Relaxed structures from a DFT study of interstitial H in amorphous Ga2O3

They can include metastable forms and reference structures, such as a clean host or a free molecule. Learned potentials proposed many of the starting structures, and made any amorphous part.

A periodic cell (Ga72HO108, charge -1), relaxed in r2SCAN:
181
Lattice="12.8044 0 0 0 12.8044 0 0 0 12.8044" pbc="T T T"
Ga 0.461 2.997 0.019
O 8.559 9.385 0.011
O 0.136 11.802 0.039
Ga 7.873 1.665 0.052
O 6.083 1.176 0.159
O 10.306 12.102 0.156
Ga 2.909 7.549 0.285
O 11.517 2.126 0.438
Ga 1.851 12.653 0.516
O 11.807 8.805 0.698
O 4.997 11.336 0.726
Ga 11.701 0.304 0.8
O 4.359 6.308 0.825
Ga 8.755 11.15 0.76
O 3.665 2.535 0.859
Ga 9.951 8.629 1.036
Ga 7.24 4.918 1.104
O 3.989 8.86 1.088
Ga 12.576 7.2 1.206
O 2.315 10.949 1.313
Ga 5.343 2.175 1.536
O 1.564 7.333 1.49
O 0.958 3.4 1.765
O 8.407 1.585 1.875
O 6.815 6.557 1.898
O 5.893 3.943 2.026
Ga 5.1 7.59 1.998
O 2.003 0.735 2.146
O 9.767 10.199 2.118
O 7.426 11.643 2.06
O 8.88 4.607 2.238
Ga 5.846 10.723 2.232
O 11.741 5.853 2.323
Ga 2.463 2.514 2.518
O 12.115 0.254 2.617
O 6.329 8.974 2.583
O 9.459 7.608 2.661
Ga 0.303 4.683 2.852
O 5.656 1.095 2.996
Ga 8.952 2.941 2.996
Ga 10.031 5.883 3.022
Ga 7.655 7.743 2.981
Ga 2.908 10.628 2.969
Ga 7.527 0.411 3.14
Ga 4.725 4.848 3.221
Ga 1.656 7.707 3.356
O 12.769 8.388 3.378
O 3.389 3.715 3.463
O 4.565 11.296 3.459
O 1.517 5.876 3.599
O 4.609 6.718 3.644
Ga 0.934 0.329 3.714
O 3.002 8.909 3.727
O 9.341 12.554 3.726
Ga 9.566 10.717 3.826
Ga 10.919 0.638 3.979
O 1.74 11.481 4.148
O 10.304 2.381 4.185
O 7.732 2.372 4.353
O 0.081 3.773 4.388
O 1.896 1.732 4.458
Ga 4.968 12.799 4.533
O 10.031 5.266 4.732
O 6.796 12.477 4.73
O 5.78 4.459 4.804
O 7.434 7.222 4.751
Ga 12.24 9.252 4.843
O 8.24 10.126 5.018
O 11 10.633 4.98
O 12.328 0.328 5.141
Ga 3.943 8.06 5.189
Ga 6.115 2.723 5.329
Ga 1.282 5.66 5.395
O 5.534 9.256 5.547
O 4.777 1.532 5.601
Ga 11.547 3.896 5.599
Ga 6.253 6.005 5.615
O 2.11 7.308 5.704
Ga 7.283 8.754 5.811
Ga 8.874 2.142 5.87
O 10.92 8.325 5.915
Ga 2.145 10.947 5.878
Ga 1.604 2.704 5.982
O 12.382 5.624 6.108
O 0.759 9.617 6.051
Ga 7.786 11.738 6.086
O 3.926 11.95 6.122
Ga 9.133 5.181 6.329
O 9 0.407 6.403
O 2.232 4.477 6.386
O 4.859 6.867 6.417
O 9.935 3.496 6.578
O 3.22 9.489 6.558
O 7.271 2.721 6.832
O 12.682 2.855 6.789
O 7.487 5.609 6.937
Ga 10.482 9.895 6.867
Ga 12.383 12.508 6.85
Ga 11.549 6.982 6.963
Ga 4.903 10.287 6.994
O 1.355 12.068 7.154
Ga 3.978 0.708 7.255
Ga 1.67 8.413 7.301
O 6.336 11.442 7.284
O 2.608 1.952 7.411
O 8.983 10.939 7.425
O 7.788 8.289 7.515
O 10.124 6.052 7.644
O 11.748 10.988 7.654
O 11.232 0.752 7.889
O 0.013 7.699 8.049
Ga 2.602 5.242 8.062
Ga 4.701 7.42 8.196
Ga 9.579 12.676 8.194
O 2.888 7.046 8.325
O 5.447 0.989 8.357
Ga 12.042 2.34 8.448
Ga 6.923 2.08 8.517
O 3.961 4.054 8.499
O 5.1 9.146 8.588
Ga 7.658 6.672 8.655
O 10.376 9.168 8.691
Ga 8.512 9.449 8.904
Ga 1.775 11.353 8.866
O 3.27 12.413 8.937
O 8.003 0.6 8.972
O 1.839 9.489 8.956
Ga 6.532 12.181 9.032
Ga 2.365 2.735 9.125
O 5.821 6.26 9.138
Ga 10.247 5.036 9.233
O 10.783 3.311 9.324
O 1.478 4.445 9.299
O 0.754 1.764 9.371
O 8.447 5.21 9.524
Ga 11.485 10.668 9.5
Ga 5.3 4.476 9.606
O 7.191 10.505 9.665
Ga 12.301 7.797 9.845
O 9.973 11.714 9.845
O 6.715 3.322 9.859
O 8.269 7.897 9.992
O 0.34 11.751 9.952
O 11.181 6.342 10.165
O 1.045 7.066 10.508
Ga 2.464 8.515 10.485
Ga 5.715 9.593 10.548
Ga 3.818 0.312 10.557
O 3.435 2.156 10.578
O 5.556 12.548 10.607
Ga 0.3 0.614 10.764
O 11.34 1.001 10.83
O 12.041 9.418 10.773
O 3.912 9.827 10.936
Ga 0.849 5.239 11.008
Ga 7.924 4.341 11.138
Ga 9.718 0.027 11.303
Ga 10.789 2.746 11.42
O 12.404 3.787 11.383
O 4.763 4.644 11.364
O 3.458 7.153 11.354
O 9.086 1.781 11.484
O 9.794 4.386 11.622
O 6.101 8.069 11.602
Ga 7.96 7.747 11.827
Ga 5.183 6.439 11.908
H 6.329 10.468 11.851
O 2.998 12.205 11.927
Ga 3.518 3.416 12.04
Ga 10.758 5.904 11.96
O 7.154 5.869 12.101
O 1.938 4.281 12.186
O 1.764 9.214 12.159
O 1.156 1.329 12.261
Ga 6.144 12.126 12.307
O 7.996 12.358 12.272
Ga 0.081 9.961 12.41
O 12.453 6.067 12.577
O 7.481 3.486 12.737
O 9.584 7.088 12.718
Ga 3.517 10.403 12.701

A periodic cell (Ga72HO108, charge -1), relaxed in HSE06:
181
Lattice="12.8044 0 0 0 12.8044 0 0 0 12.8044" pbc="T T T"
Ga 0.459 2.98 0.018
O 8.564 9.378 0.008
Ga 7.879 1.673 0.063
O 0.138 11.781 0.065
O 6.096 1.182 0.164
O 10.309 12.097 0.158
Ga 2.909 7.565 0.288
O 11.526 2.109 0.433
Ga 1.849 12.645 0.517
O 11.802 8.79 0.691
O 5.029 11.324 0.719
Ga 11.705 0.291 0.806
O 4.356 6.321 0.817
Ga 8.758 11.138 0.757
O 3.674 2.535 0.854
Ga 9.947 8.62 1.034
Ga 7.237 4.911 1.109
O 3.988 8.861 1.097
Ga 12.576 7.186 1.181
O 2.342 10.958 1.321
Ga 5.344 2.17 1.541
O 1.558 7.327 1.484
O 0.955 3.416 1.757
O 8.399 1.584 1.885
O 6.803 6.543 1.903
O 5.892 3.936 2.03
Ga 5.093 7.584 2.003
O 1.986 0.745 2.14
O 9.758 10.183 2.122
O 7.434 11.628 2.06
O 8.879 4.599 2.248
Ga 5.854 10.713 2.233
O 11.742 5.858 2.311
Ga 2.452 2.522 2.504
O 12.112 0.257 2.622
O 9.443 7.589 2.641
O 6.331 8.963 2.573
Ga 0.298 4.689 2.854
O 5.663 1.079 2.988
Ga 8.939 2.935 3.007
Ga 10.035 5.876 3.017
Ga 7.646 7.726 2.977
Ga 2.917 10.629 2.979
Ga 7.528 0.394 3.131
Ga 4.728 4.841 3.229
Ga 1.646 7.714 3.342
O 3.388 3.712 3.443
O 12.775 8.409 3.39
O 4.576 11.295 3.456
O 1.5 5.889 3.607
O 4.604 6.708 3.636
Ga 0.931 0.332 3.715
O 2.997 8.905 3.727
O 9.343 12.543 3.726
Ga 9.563 10.711 3.827
Ga 10.916 0.634 3.98
O 10.279 2.36 4.187
O 1.76 11.495 4.156
O 7.722 2.393 4.365
O 0.049 3.782 4.378
O 1.872 1.748 4.455
Ga 4.983 12.797 4.531
O 10.039 5.293 4.732
O 7.421 7.23 4.747
O 6.805 12.478 4.726
O 5.767 4.461 4.819
Ga 12.243 9.255 4.858
O 8.239 10.13 5.024
O 10.99 10.618 4.984
O 12.322 0.307 5.14
Ga 3.933 8.068 5.195
Ga 6.12 2.731 5.348
Ga 1.29 5.676 5.401
O 4.79 1.527 5.599
Ga 11.559 3.921 5.62
Ga 6.251 6.009 5.615
O 5.528 9.257 5.552
O 2.116 7.315 5.717
Ga 7.276 8.759 5.806
Ga 8.876 2.149 5.864
O 10.934 8.331 5.936
Ga 2.147 10.952 5.885
Ga 1.605 2.705 5.987
O 12.395 5.635 6.12
O 0.766 9.621 6.058
Ga 7.788 11.745 6.088
O 3.93 11.954 6.128
Ga 9.144 5.195 6.323
O 8.99 0.42 6.41
O 2.221 4.479 6.387
O 4.863 6.879 6.41
O 9.936 3.509 6.557
O 3.221 9.496 6.558
O 7.274 2.724 6.843
O 12.685 2.861 6.79
O 7.499 5.622 6.923
Ga 10.476 9.902 6.87
Ga 12.38 12.501 6.851
Ga 11.557 6.987 6.978
Ga 4.906 10.287 6.996
O 1.35 12.06 7.162
Ga 3.985 0.71 7.253
Ga 1.675 8.419 7.309
O 6.337 11.445 7.283
O 2.616 1.953 7.409
O 8.984 10.953 7.42
O 7.778 8.292 7.509
O 10.138 6.044 7.642
O 11.745 10.987 7.658
O 11.233 0.749 7.883
Ga 2.604 5.235 8.064
O 0.015 7.711 8.061
Ga 4.696 7.425 8.188
Ga 9.576 12.681 8.193
O 2.892 7.035 8.316
O 5.449 0.987 8.356
Ga 12.039 2.337 8.441
Ga 6.921 2.08 8.521
O 3.961 4.055 8.503
Ga 7.651 6.673 8.649
O 5.089 9.148 8.585
O 10.354 9.188 8.692
Ga 8.497 9.447 8.895
Ga 1.77 11.353 8.872
O 3.257 12.418 8.947
O 7.999 0.602 8.97
O 1.855 9.489 8.964
Ga 6.534 12.182 9.031
Ga 2.365 2.728 9.125
O 5.818 6.259 9.116
Ga 10.243 5.036 9.233
O 10.793 3.319 9.314
O 1.487 4.436 9.3
O 0.751 1.764 9.362
O 8.447 5.221 9.522
Ga 11.472 10.663 9.499
Ga 5.299 4.485 9.602
O 7.179 10.502 9.652
O 6.717 3.337 9.85
O 9.978 11.729 9.845
Ga 12.321 7.784 9.859
O 8.258 7.898 9.982
O 0.338 11.75 9.957
O 11.178 6.345 10.158
O 1.055 7.047 10.513
Ga 2.467 8.527 10.5
Ga 3.817 0.307 10.561
O 3.431 2.151 10.578
Ga 5.713 9.593 10.553
O 5.556 12.55 10.606
Ga 0.292 0.619 10.75
O 11.337 1.004 10.827
O 12.051 9.414 10.763
Ga 0.851 5.22 11.007
O 3.915 9.829 10.954
Ga 7.922 4.352 11.137
Ga 9.723 0.025 11.313
Ga 10.791 2.742 11.423
O 12.402 3.778 11.389
O 4.755 4.652 11.356
O 3.46 7.169 11.36
O 9.095 1.773 11.504
O 9.795 4.384 11.601
O 6.104 8.061 11.586
Ga 7.96 7.747 11.815
H 6.346 10.464 11.842
Ga 10.75 5.905 11.944
Ga 5.178 6.443 11.911
O 3.014 12.211 11.943
Ga 3.521 3.412 12.035
O 7.149 5.867 12.103
O 1.935 4.257 12.176
O 1.757 9.209 12.167
O 1.144 1.31 12.254
Ga 6.155 12.137 12.303
O 8.002 12.352 12.28
Ga 0.076 9.953 12.41
O 12.441 6.06 12.561
O 7.495 3.493 12.737
O 9.581 7.089 12.699
Ga 3.538 10.415 12.714

A periodic cell (Ga72HO108, charge -1), relaxed in r2SCAN:
181
Lattice="12.8044 0 0 0 12.8044 0 0 0 12.8044" pbc="T T T"
Ga 0.439 2.951 0.054
O 8.571 9.314 0.059
O 6.25 1.259 0.188
Ga 8.015 1.827 0.153
O 0.137 11.713 0.154
O 10.269 12.159 0.185
Ga 2.962 7.522 0.294
O 5.391 11.014 0.355
O 11.503 2.102 0.451
Ga 1.824 12.575 0.589
O 11.835 8.713 0.678
Ga 8.778 11.104 0.724
Ga 11.712 0.283 0.82
O 4.424 6.294 0.845
O 3.703 2.519 0.853
Ga 7.318 4.999 1.138
Ga 12.584 7.1 1.13
Ga 9.989 8.597 1.08
O 4.029 8.834 1.096
O 2.436 10.906 1.349
O 1.567 7.262 1.436
Ga 5.396 2.261 1.507
O 0.968 3.384 1.797
O 8.534 1.663 1.933
O 5.931 4.003 1.99
O 6.913 6.622 1.961
Ga 5.195 7.612 1.974
O 7.503 11.694 2.017
O 9.866 10.22 2.067
Ga 5.949 10.72 2.094
O 2.044 0.72 2.164
O 8.959 4.65 2.22
O 11.839 5.854 2.389
Ga 2.49 2.5 2.538
O 12.158 0.255 2.631
O 6.372 9.007 2.595
O 9.511 7.641 2.732
O 5.773 1.119 2.885
Ga 0.475 4.732 2.902
Ga 10.104 5.92 3.022
Ga 2.975 10.623 3.029
Ga 7.631 0.431 3.114
Ga 9.085 3.026 3.068
Ga 7.708 7.833 3.113
Ga 4.754 4.878 3.182
Ga 1.63 7.821 3.233
O 4.662 11.355 3.262
O 3.346 3.83 3.384
O 12.772 8.496 3.37
O 4.628 6.73 3.598
Ga 0.969 0.334 3.73
O 1.572 6.02 3.679
O 3.007 8.904 3.745
O 9.412 12.578 3.737
Ga 9.687 10.712 3.786
Ga 10.979 0.687 3.996
O 10.532 2.494 4.108
O 1.74 11.474 4.138
Ga 5.031 0.062 4.37
O 1.925 1.772 4.447
O 7.884 2.461 4.421
O 0.199 3.81 4.437
O 5.938 4.54 4.673
O 10.02 5.203 4.704
O 6.85 12.623 4.725
O 8.288 10.079 4.826
O 7.398 7.381 4.865
Ga 12.314 9.323 4.879
O 11.067 10.689 5
Ga 3.963 7.82 5.098
O 12.367 0.376 5.175
O 4.79 1.785 5.272
Ga 6.228 2.845 5.27
Ga 11.455 3.867 5.449
Ga 1.276 5.886 5.476
Ga 6.331 6.048 5.607
O 5.207 9.006 5.735
Ga 1.388 2.905 5.834
O 3.837 12.29 5.801
O 2.221 7.446 5.862
O 10.978 8.36 5.928
Ga 2.18 11.12 5.918
Ga 7.915 11.672 5.903
O 12.328 5.718 5.968
Ga 7.086 8.979 5.954
Ga 8.785 2.114 6.053
O 0.832 9.693 6.069
Ga 9.157 5.187 6.337
O 9.022 0.367 6.401
O 2.136 4.604 6.411
O 4.765 6.506 6.401
O 9.875 3.48 6.578
Ga 3.764 1.118 6.667
O 12.524 2.922 6.742
O 6.65 10.671 6.773
O 7.157 2.598 6.907
O 7.501 5.534 6.934
Ga 10.529 9.864 6.922
Ga 12.347 12.498 6.877
Ga 11.565 6.998 6.976
O 3.113 9.981 7.046
O 1.33 12.18 7.203
O 2.394 2.107 7.27
Ga 1.703 8.571 7.385
Ga 4.909 10.309 7.382
O 9.047 10.882 7.401
O 10.154 6.032 7.65
O 7.804 8.209 7.563
O 11.812 10.938 7.7
O 11.151 0.707 7.908
O 5.017 1.289 8.111
Ga 2.495 5.259 8.117
Ga 4.677 7.153 8.116
O 0.046 7.677 8.065
Ga 9.474 12.581 8.203
Ga 11.965 2.321 8.388
O 2.865 7.04 8.437
O 3.85 4.038 8.548
Ga 6.773 1.881 8.575
O 5.17 8.802 8.628
H 4.588 0.612 8.673
Ga 7.636 6.607 8.655
O 7.701 0.307 8.832
O 10.398 9.122 8.751
Ga 1.779 11.352 8.874
Ga 8.522 9.325 8.959
Ga 6.23 11.744 9.027
Ga 2.308 2.712 9.092
O 1.69 9.481 9.115
Ga 10.241 5.007 9.232
O 5.825 6.115 9.174
O 3.058 12.599 9.163
O 0.685 1.769 9.319
O 10.736 3.269 9.329
O 1.382 4.43 9.322
O 8.424 5.117 9.487
Ga 11.504 10.679 9.545
Ga 5.251 4.356 9.619
Ga 12.285 7.802 9.848
O 9.934 11.679 9.845
O 6.658 3.184 9.872
O 7.149 10.29 9.884
O 0.32 11.738 10.002
O 8.279 7.776 10.05
O 11.168 6.319 10.172
Ga 5.629 9.257 10.389
Ga 2.437 8.441 10.501
O 3.364 2.204 10.616
O 0.998 7.046 10.592
O 5.512 12.735 10.593
Ga 3.7 0.356 10.744
Ga 0.276 0.633 10.721
O 11.304 0.955 10.847
O 12.014 9.402 10.822
O 3.96 9.81 10.911
Ga 0.796 5.191 11.024
Ga 7.909 4.326 11.112
Ga 9.677 12.783 11.31
Ga 10.793 2.707 11.385
O 12.421 3.68 11.363
O 4.783 4.603 11.394
O 3.494 7.124 11.364
O 9.045 1.741 11.473
O 9.784 4.342 11.591
O 6.106 8.093 11.731
Ga 10.713 5.871 11.949
Ga 5.216 6.392 11.918
Ga 7.979 7.728 11.883
Ga 3.478 3.446 12.063
O 7.162 5.879 12.101
O 8 12.104 12.105
O 1.904 4.297 12.241
O 1.818 9.198 12.183
O 3.137 12.206 12.154
Ga 6.21 12.368 12.239
O 1.128 1.252 12.275
Ga 0.111 9.907 12.424
O 12.405 5.911 12.583
Ga 3.6 10.359 12.697
O 7.524 3.564 12.764
O 9.588 7.021 12.8

A periodic cell (Ga72HO108, charge -1), relaxed in HSE06:
181
Lattice="12.8044 0 0 0 12.8044 0 0 0 12.8044" pbc="T T T"
Ga 0.44 2.936 0.05
O 8.577 9.303 0.055
O 6.275 1.264 0.206
Ga 8.028 1.85 0.175
O 0.139 11.7 0.165
O 10.271 12.152 0.188
Ga 2.963 7.544 0.299
O 11.515 2.087 0.446
O 5.399 11.034 0.368
Ga 1.824 12.57 0.586
O 11.831 8.709 0.675
Ga 8.782 11.091 0.719
Ga 11.714 0.272 0.823
O 3.714 2.516 0.847
O 4.421 6.31 0.844
Ga 7.316 4.999 1.147
Ga 12.59 7.1 1.118
Ga 9.986 8.587 1.076
O 4.039 8.843 1.097
O 1.567 7.274 1.437
O 2.454 10.914 1.352
Ga 5.396 2.258 1.516
O 0.967 3.395 1.79
O 8.532 1.672 1.953
O 5.93 4.001 1.99
O 6.905 6.615 1.964
Ga 5.192 7.613 1.978
O 7.51 11.689 2.012
O 9.852 10.205 2.07
Ga 5.956 10.718 2.1
O 2.028 0.727 2.155
O 8.957 4.647 2.236
O 11.84 5.856 2.374
Ga 2.476 2.503 2.533
O 12.155 0.254 2.633
O 6.379 9.002 2.583
O 9.5 7.624 2.717
O 5.777 1.111 2.885
Ga 0.469 4.735 2.898
Ga 10.111 5.916 3.019
Ga 2.982 10.623 3.033
Ga 7.633 0.419 3.106
Ga 9.083 3.029 3.09
Ga 7.705 7.824 3.108
Ga 4.757 4.875 3.185
Ga 1.623 7.822 3.235
O 4.67 11.351 3.267
O 3.357 3.82 3.367
O 12.774 8.501 3.389
O 4.623 6.726 3.591
Ga 0.967 0.33 3.727
O 1.562 6.023 3.676
O 3.005 8.899 3.734
O 9.416 12.577 3.74
Ga 9.685 10.712 3.785
Ga 10.98 0.689 3.996
O 10.539 2.494 4.105
O 1.756 11.481 4.143
Ga 5.041 0.061 4.373
O 1.9 1.784 4.433
O 7.887 2.487 4.445
O 0.194 3.828 4.437
O 5.936 4.547 4.675
O 10.037 5.209 4.704
O 6.858 12.626 4.718
O 8.289 10.083 4.826
O 7.393 7.387 4.857
Ga 12.315 9.324 4.896
O 11.058 10.675 4.999
Ga 3.961 7.814 5.091
O 12.363 0.354 5.171
O 4.806 1.788 5.272
Ga 6.231 2.86 5.281
Ga 11.454 3.865 5.446
Ga 1.276 5.885 5.472
Ga 6.337 6.054 5.606
O 5.203 8.982 5.741
Ga 1.382 2.906 5.832
O 3.829 12.314 5.79
O 2.223 7.446 5.855
O 10.988 8.365 5.949
Ga 7.075 8.983 5.946
Ga 2.188 11.13 5.925
Ga 7.911 11.672 5.903
O 12.338 5.723 5.985
Ga 8.769 2.125 6.075
O 0.843 9.696 6.072
Ga 9.177 5.197 6.335
O 8.998 0.382 6.413
O 2.128 4.601 6.408
O 4.77 6.5 6.393
O 9.874 3.485 6.569
Ga 3.772 1.135 6.658
O 12.519 2.916 6.733
O 6.633 10.669 6.744
O 7.143 2.608 6.923
O 7.52 5.544 6.917
Ga 10.512 9.87 6.921
Ga 12.343 12.489 6.877
Ga 11.575 7.002 6.988
O 3.126 9.988 7.038
O 1.322 12.169 7.211
O 2.396 2.109 7.264
Ga 1.714 8.575 7.382
Ga 4.914 10.311 7.409
O 9.037 10.899 7.386
O 7.784 8.208 7.56
O 10.167 6.029 7.652
O 11.8 10.936 7.697
O 11.146 0.705 7.897
O 5.006 1.273 8.117
Ga 2.499 5.244 8.113
Ga 4.673 7.152 8.101
O 0.045 7.698 8.075
Ga 9.464 12.583 8.201
Ga 11.961 2.316 8.378
O 2.867 7.022 8.415
Ga 6.756 1.881 8.584
O 3.85 4.03 8.551
Ga 7.629 6.6 8.647
O 5.154 8.794 8.638
H 4.572 0.584 8.658
O 10.362 9.149 8.75
O 7.69 0.314 8.837
Ga 1.77 11.352 8.881
Ga 8.498 9.312 8.957
Ga 6.225 11.751 9.047
Ga 2.306 2.705 9.091
O 5.823 6.109 9.148
O 1.72 9.479 9.115
Ga 10.241 5.008 9.236
O 3.056 12.585 9.176
O 0.679 1.769 9.312
O 10.751 3.277 9.323
O 1.393 4.42 9.324
O 8.425 5.119 9.484
Ga 11.484 10.671 9.537
Ga 5.247 4.364 9.617
O 9.937 11.699 9.842
O 6.653 3.196 9.868
Ga 12.313 7.786 9.861
O 7.139 10.281 9.881
O 8.266 7.766 10.043
O 0.308 11.735 9.998
O 11.17 6.323 10.167
Ga 5.622 9.25 10.391
Ga 2.442 8.456 10.518
O 3.36 2.198 10.615
O 1.018 7.029 10.59
O 5.515 12.739 10.612
Ga 3.703 0.354 10.746
Ga 0.266 0.63 10.71
O 11.3 0.958 10.844
O 12.025 9.396 10.807
O 3.966 9.812 10.934
Ga 0.806 5.177 11.025
Ga 7.91 4.341 11.113
Ga 9.678 12.781 11.319
Ga 10.797 2.705 11.383
O 12.417 3.685 11.375
O 4.772 4.614 11.387
O 3.498 7.143 11.373
O 9.055 1.735 11.503
O 9.789 4.344 11.572
O 6.109 8.083 11.719
Ga 10.717 5.87 11.939
Ga 5.21 6.395 11.927
Ga 7.979 7.723 11.875
Ga 3.483 3.438 12.059
O 7.157 5.878 12.104
O 8.007 12.083 12.101
O 1.904 4.272 12.233
O 1.808 9.194 12.19
O 3.143 12.214 12.161
O 1.118 1.238 12.264
Ga 6.228 12.379 12.251
Ga 0.105 9.903 12.42
O 12.407 5.923 12.569
Ga 3.621 10.377 12.709
O 7.542 3.579 12.767
O 9.59 7.019 12.784

A periodic cell (Ga72HO108, charge -1), relaxed in r2SCAN:
181
Lattice="12.8044 0 0 0 12.8044 0 0 0 12.8044" pbc="T T T"
O 7.548 3.623 0.021
O 8.502 9.329 0.116
O 0.147 11.753 0.064
Ga 2.92 7.592 0.246
O 10.262 12.068 0.178
Ga 8.007 1.898 0.315
O 6.252 1.282 0.416
O 11.578 2.048 0.421
O 5.332 11.105 0.472
Ga 1.853 12.639 0.459
O 4.385 6.355 0.747
O 11.795 8.827 0.734
Ga 11.679 0.236 0.794
O 3.724 2.555 0.777
Ga 8.734 11.136 0.801
O 4.027 8.898 1.032
Ga 7.292 5.073 1.127
Ga 9.948 8.621 1.088
Ga 12.602 7.236 1.246
O 2.452 10.99 1.253
O 1.591 7.439 1.485
Ga 5.335 2.384 1.66
O 1.017 3.411 1.677
O 6.883 6.742 1.82
Ga 5.146 7.657 1.912
O 8.583 1.693 2.047
O 5.898 4.145 1.986
O 1.988 0.738 2.094
O 7.461 11.822 2.108
O 9.697 10.208 2.191
Ga 5.942 10.799 2.193
O 8.88 4.693 2.297
O 11.74 5.857 2.326
Ga 2.453 2.497 2.492
O 12.123 0.19 2.612
O 6.327 9.065 2.64
Ga 0.328 4.686 2.746
O 9.492 7.658 2.748
Ga 2.964 10.657 2.924
Ga 7.676 7.853 3.017
Ga 10.053 5.936 3.083
O 5.8 1.465 3.232
Ga 9.092 3.083 3.172
Ga 4.692 4.941 3.193
Ga 7.635 0.533 3.286
O 4.601 11.488 3.296
O 3.588 3.556 3.375
O 1.63 5.817 3.448
Ga 1.696 7.689 3.413
O 12.765 8.308 3.373
O 4.601 6.783 3.55
Ga 0.944 0.314 3.687
O 3.041 8.965 3.681
Ga 9.565 10.768 3.898
O 9.388 12.619 3.873
Ga 10.977 0.715 3.97
O 10.64 2.537 4.039
O 1.805 11.499 4.116
O 1.869 1.754 4.42
O 0.21 3.882 4.361
O 7.93 2.351 4.479
Ga 4.968 12.753 4.635
O 5.793 4.456 4.715
O 9.982 5.16 4.737
O 7.416 7.247 4.753
Ga 12.179 9.17 4.819
O 6.801 12.506 4.797
Ga 6.042 2.634 5.049
O 10.992 10.579 5.028
O 12.353 0.282 5.133
Ga 3.965 8.08 5.112
O 8.218 10.153 5.069
Ga 1.219 5.555 5.239
Ga 11.506 3.761 5.437
O 2.045 7.292 5.493
O 5.535 9.287 5.542
O 4.699 1.495 5.63
Ga 6.282 5.96 5.592
Ga 2.117 10.911 5.84
O 10.883 8.249 5.919
Ga 7.273 8.752 5.854
Ga 1.609 2.687 5.994
O 12.333 5.571 6.02
O 0.717 9.601 5.996
O 3.947 11.901 6.147
Ga 8.629 2.091 6.232
Ga 7.748 11.701 6.189
O 4.835 6.838 6.305
O 2.157 4.491 6.388
Ga 9.137 5.09 6.385
O 3.191 9.452 6.496
O 8.897 0.348 6.599
O 9.886 3.385 6.577
O 12.626 2.772 6.686
O 7.006 2.738 6.79
Ga 12.366 12.464 6.846
O 7.49 5.617 6.928
Ga 11.524 6.877 6.941
Ga 10.501 9.801 6.926
Ga 4.876 10.302 6.982
O 1.36 12.044 7.124
Ga 1.616 8.405 7.209
Ga 3.983 0.707 7.31
O 2.629 1.996 7.447
O 6.332 11.419 7.396
O 8.994 10.825 7.518
O 7.761 8.304 7.566
O 10.127 5.956 7.685
O 11.767 10.929 7.671
O 11.232 0.691 7.906
O 0.003 7.624 7.992
Ga 2.073 5.349 8.079
Ga 4.547 7.341 8.064
O 2.724 7.075 8.159
Ga 9.618 12.566 8.324
O 5.489 0.989 8.401
Ga 11.973 2.371 8.379
Ga 6.293 2.673 8.516
O 5.01 9.06 8.479
Ga 7.574 6.701 8.662
O 10.444 9.044 8.733
Ga 1.792 11.338 8.833
O 3.352 4.357 8.924
O 1.808 9.485 8.906
O 3.299 12.382 8.912
Ga 8.539 9.465 8.988
O 5.695 6.331 9.096
Ga 6.614 12.275 9.129
Ga 2.23 2.816 9.155
O 0.863 4.479 9.15
O 8.205 0.385 9.327
O 0.678 1.778 9.333
O 10.7 3.247 9.335
Ga 10.159 4.986 9.323
Ga 5.109 4.489 9.364
O 8.316 5.21 9.496
Ga 11.577 10.601 9.524
Ga 12.214 7.768 9.78
O 7.087 10.446 9.79
O 10.039 11.499 9.935
O 8.261 7.894 10.023
O 0.382 11.729 9.95
O 7.412 2.789 10.076
H 7.991 2.013 10.207
O 11.148 6.304 10.202
Ga 5.612 9.412 10.277
O 0.999 7.065 10.448
Ga 2.382 8.501 10.444
Ga 3.817 0.322 10.524
O 3.416 2.142 10.516
Ga 0.216 0.605 10.699
O 5.563 12.581 10.687
O 11.246 0.928 10.788
O 12.094 9.359 10.793
O 3.932 9.864 10.852
Ga 0.714 5.233 10.955
Ga 7.897 4.36 11.143
O 4.899 4.608 11.265
O 3.447 7.176 11.29
Ga 9.578 12.72 11.281
Ga 10.772 2.678 11.425
O 12.313 3.788 11.459
O 9.777 4.388 11.539
O 6.069 8.155 11.574
O 9.13 1.686 11.741
Ga 5.182 6.442 11.81
Ga 3.579 3.443 11.941
Ga 7.938 7.775 11.862
O 1.93 4.206 11.976
Ga 10.758 5.885 12.011
O 3.111 12.229 11.958
O 7.146 5.941 12.075
O 1.796 9.222 12.13
O 1.164 1.274 12.159
O 7.954 12.072 12.166
Ga 0.096 9.925 12.418
Ga 6.196 12.431 12.381
O 12.468 6.092 12.602
Ga 3.625 10.42 12.63
Ga 0.492 2.932 12.761
O 9.586 7.065 12.779
